Relaxed structures: Fm-3m NdS(100) on I4/mmm In(101)

3 cells of NdS(100) on 5 of In(101), with [001] along [1-3-1]; the film is strained by +0.1% and −3.5% in the plane and +0.5% along its normal. The learned potential PET-MAD placed the film on the substrate, for up to three pairs of terminations. DFT then relaxed up to 6 Å on each side of the interface, with the rest of the substrate held and the rest of the film rigid, and the same atoms of each slab alone.

The interface (25 In, 15 Nd and 15 S atoms), relaxed in r2SCAN+rVV10:
55
Lattice="4.9605 2.8819 0 -6.614 5.7638 0 0 0 40.32" pbc="T T F"
In 1.653 1.05 7.24
In -3.307 3.932 7.24
In 0 3.932 7.24
In 3.307 3.932 7.24
In -1.653 6.814 7.24
In 0 0.064 9.948
In -1.653 2.946 9.948
In 1.654 2.946 9.948
In -3.307 5.828 9.948
In 0 5.828 9.948
In 0 1.969 12.579
In 3.307 1.969 12.579
In -4.96 4.851 12.579
In -1.653 4.851 12.579
In 1.653 4.851 12.579
In 1.664 0.997 15.282
In 3.336 3.811 15.26
In -3.264 3.854 15.279
In 0.001 3.874 15.252
In -1.633 6.726 15.287
In -1.672 2.649 17.883
In 1.515 2.869 17.891
In -6.498 5.705 17.911
In -3.155 5.742 17.926
In 0.079 5.842 17.902
Nd 3.24 3.158 20.709
Nd -0.629 4.114 20.663
Nd -4.557 5.034 20.807
S 0.747 1.722 21.152
S 1.85 5.547 21.151
S -2.056 6.483 21.157
S -0.637 4.109 23.849
S 3.223 3.147 23.853
S -4.507 5.062 23.868
Nd 0.742 1.708 23.968
Nd 1.844 5.549 23.967
Nd -2.028 6.501 23.974
S 0.74 1.705 26.828
Nd 3.22 3.146 26.828
Nd -0.638 4.107 26.828
Nd -4.496 5.067 26.828
S 1.842 5.548 26.828
S -2.016 6.508 26.828
Nd 0.74 1.71 29.798
S 3.219 3.152 29.778
S -0.639 4.112 29.778
S -4.497 5.073 29.778
Nd 1.842 5.553 29.798
Nd -2.016 6.513 29.798
Nd 3.221 3.153 32.627
Nd -0.637 4.114 32.627
Nd -4.495 5.075 32.627
S 0.741 1.713 32.911
S 1.844 5.555 32.911
S -2.014 6.516 32.911

The strained slab of Fm-3m NdS(100) alone (15 Nd and 15 S atoms), relaxed in r2SCAN+rVV10:
30
Lattice="4.9605 2.8819 0 -6.614 5.7638 0 0 0 25.6" pbc="T T F"
S 0.756 1.708 6.871
S 1.859 5.55 6.871
S -1.999 6.511 6.871
Nd 3.237 3.148 7.22
Nd -0.621 4.109 7.22
Nd -4.479 5.07 7.22
Nd 0.756 1.707 9.859
Nd 1.859 5.549 9.859
Nd -1.999 6.51 9.859
S 3.237 3.147 9.976
S -0.622 4.108 9.976
S -4.48 5.069 9.976
S 0.756 1.705 12.801
Nd 3.236 3.146 12.801
Nd -0.622 4.106 12.801
Nd -4.48 5.067 12.801
S 1.859 5.547 12.801
S -2 6.508 12.801
Nd 0.757 1.71 15.771
S 3.236 3.151 15.751
S -0.622 4.112 15.751
S -4.481 5.072 15.751
Nd 1.859 5.552 15.771
Nd -1.999 6.513 15.771
Nd 3.238 3.153 18.6
Nd -0.621 4.114 18.6
Nd -4.479 5.074 18.6
S 0.758 1.712 18.884
S 1.86 5.555 18.884
S -1.998 6.516 18.884
